Relaxed surfaces of V7S12 (C2/m)

Miller indices refer to the conventional cell with roughly a = 28.9 Å, b = 3.3 Å, c = 8.6 Å, beta = 103.1°. A slab's termination, or an adsorbate's site, needn't be the most stable one. Unless it was free, the lattice is the bulk crystal's, which may come from another functional.

A (512) slab (60 S and 35 V atoms, net moment 55 μB), relaxed in r2SCAN:
95
Lattice="10.9178 0 0 2.5575 16.5416 0 0 0 25.9433" pbc="T T F"
S 7.184 0.984 7.081
S 12.735 14.425 8.103
S 3.452 4.213 8.203
S 3.847 7.482 8.179
S 4.453 10.734 8.155
S 10.761 1.39 8.349
S 11.228 4.759 8.329
S 12.279 11.148 8.279
V 5.422 0.827 8.411
S 3.018 0.854 8.358
S 11.808 7.931 8.365
S 5.14 14.097 8.41
V 3.277 12.637 8.626
V 3.63 15.78 8.576
V 1.68 2.955 8.821
V 2.216 6.018 8.797
V 2.756 9.389 8.784
V 8.334 1.675 8.953
S 8.151 15.353 9.412
S 6.164 2.233 9.916
V 5.991 15.661 10.28
S 10.488 13.083 10.408
S 9.151 3.327 10.542
V 12.445 14.355 10.472
S 9.548 6.618 10.553
S 10.126 9.811 10.587
V 11.962 11.308 10.645
S 11.164 16.484 10.597
V 11.038 4.904 10.706
V 11.47 7.941 10.768
V 10.571 1.479 10.86
S 2.587 9.382 10.948
S 3.073 12.619 10.874
S 3.536 15.939 10.86
S 1.595 2.88 10.991
S 2.143 6.102 10.996
V 6.161 0.219 11.192
S 6.025 13.781 11.723
S 3.956 0.674 11.898
S 8.425 11.596 12.749
V 10.339 12.863 12.741
V 3.895 14.205 12.666
S 7.457 5.116 12.803
S 6.994 1.822 12.913
S 7.969 8.346 12.862
S 9.08 15.034 12.943
V 8.933 3.346 12.97
V 9.42 6.503 12.972
V 9.906 9.661 12.973
S 11.846 11.184 13.03
S 12.317 14.514 13
S 10.871 4.661 13.082
S 11.383 7.89 13.14
V 8.501 0.143 13.202
S 10.414 1.41 13.194
V 6.584 15.343 13.277
S 3.965 12.332 14.046
S 4.455 15.767 14.22
V 12.678 12.788 14.752
S 5.779 6.904 14.947
S 5.335 3.625 14.995
S 6.327 10.127 14.952
S 4.849 0.388 15.069
V 8.269 11.527 15.083
S 6.943 13.609 15.083
V 7.369 5.066 15.176
V 7.802 8.102 15.237
V 6.878 1.698 15.298
S 10.233 13.064 15.346
S 8.713 3.195 15.356
S 9.292 6.389 15.39
S 9.689 9.679 15.402
V 8.952 15.193 15.471
S 10.909 16.465 15.535
V 4.488 13.887 15.663
S 1.757 10.773 16.027
S 2.328 14.194 16.531
V 10.505 11.331 16.991
V 5.705 6.989 17.146
V 6.242 10.051 17.123
V 5.166 3.617 17.159
V 4.645 0.37 17.317
V 6.849 13.768 17.368
V 2.5 12.179 17.532
S 5.339 15.451 17.534
S 7.031 5.075 17.578
S 7.612 8.247 17.615
S 8.078 11.616 17.595
S 4.904 12.152 17.586
S 6.56 1.858 17.665
S 4.47 8.793 17.741
S 3.469 2.272 17.788
S 4.075 5.525 17.764
S 8.662 15.122 17.841
S 11.655 12.022 18.862

A (110) slab (48 S and 28 V atoms, net moment 44 μB), relaxed in r2SCAN:
76
Lattice="8.5142 0 0 -3.5778 14.0464 0 0 0 27.8181" pbc="T T F"
S 0.255 0.682 7.047
S 4.783 8.49 7.018
S 6.218 3.584 7.332
S 2.711 5.44 7.553
S -0.523 6.36 7.85
V 7.583 2.151 8.045
V 3.634 7.158 8.337
V 6.448 7.873 8.401
S -2.27 11.967 8.395
V 4.897 13.579 9.194
S 6.451 0.803 9.337
S 0.436 3.384 9.328
V 7.01 4.709 9.434
V 1.264 5.858 9.448
S 5.262 6.43 9.723
S 2.122 8.025 9.726
S -1.123 9.265 9.894
V -2.772 10.967 10.325
S 3.729 12.084 10.477
S 1.085 0.587 10.72
V 7.663 2.109 10.968
S 5.804 3.502 11.054
S 2.698 4.847 11.114
S -0.411 6.054 11.297
V 3.524 6.982 11.398
S 4.609 9.239 11.591
V -1.956 7.928 11.701
S -1.615 11.835 12.014
V 4.893 13.07 12.334
S 6.723 0.618 12.523
S 0.351 3.11 12.77
V 6.96 4.404 12.875
V 1.405 5.429 12.961
S 5.325 6.284 13.085
S 2.141 7.561 13.231
S -0.846 8.9 13.39
V 5.715 10.324 13.404
S 3.812 11.7 13.788
S 1.124 0.269 14.03
V 7.735 1.644 14.414
S 5.782 3.068 14.429
S 2.796 4.408 14.587
S -0.389 5.685 14.733
V 3.531 6.539 14.857
V 6.49 7.565 14.943
S 4.586 8.858 15.048
S -1.787 11.35 15.295
V 4.979 12.945 15.484
S 6.551 0.133 15.804
V 6.893 4.04 16.117
S 0.327 2.729 16.227
V 1.413 4.986 16.42
S 5.347 5.915 16.521
S 2.239 7.122 16.704
S -0.867 8.466 16.764
V 5.788 9.859 16.851
S 3.852 11.381 17.098
S -2.37 13.931 17.341
V 7.709 1.001 17.493
S 6.06 2.704 17.925
S 2.815 3.943 18.092
S -0.326 5.538 18.095
V 3.672 6.11 18.37
V 6.44 7.259 18.384
S 4.501 8.584 18.491
S -1.514 11.165 18.481
V 4.976 12.435 18.624
S 7.206 0.001 19.423
V 7.003 4.095 19.417
V 1.302 4.81 19.482
V 5.868 9.818 19.773
S 5.459 5.608 19.968
S 2.226 6.528 20.265
S -1.282 8.384 20.486
S 0.153 3.478 20.8
S 4.681 11.286 20.771
